Relaxed surfaces of ZnCN2 (I-42d)

Miller indices refer to the conventional cell with roughly a = 8.8 Å, c = 5.4 Å. A slab's termination, or an adsorbate's site, needn't be the most stable one. Unless it was free, the lattice is the bulk crystal's, which may come from another functional.

A (110) slab (8 C, 16 N and 8 Zn atoms), relaxed in r2SCAN:
32
Lattice="5.4115 0 0 2.7057 6.2125 0 0 0 24.8887" pbc="T T F"
N 3.687 1.437 7.031
C 4.772 1.838 7.306
N 5.925 2.273 7.557
Zn 2.045 1.139 7.943
N 4.517 5.319 7.893
Zn 6.036 4.123 7.968
C 3.403 4.977 8.271
N 2.301 4.704 8.714
N 2.229 1.407 10.022
C 3.333 1.114 10.449
Zn 7.44 4.999 10.709
N 4.444 0.764 10.838
N 5.808 3.865 10.905
Zn 6.066 1.857 11.1
C 4.716 4.234 11.328
N 3.627 4.555 11.776
N 0.921 1.658 13.113
C 2.01 1.979 13.561
Zn 3.36 4.356 13.789
N 3.102 2.347 13.983
N 7.15 5.448 14.051
Zn 4.734 1.213 14.18
C 6.039 5.098 14.44
N 4.935 4.805 14.867
N 5.006 1.508 16.175
C 0.697 1.235 16.618
Zn 3.33 2.089 16.921
Zn 4.751 5.073 16.946
N 1.811 0.893 16.995
N 3.219 3.94 17.332
C 2.066 4.375 17.583
N 6.392 4.776 17.858
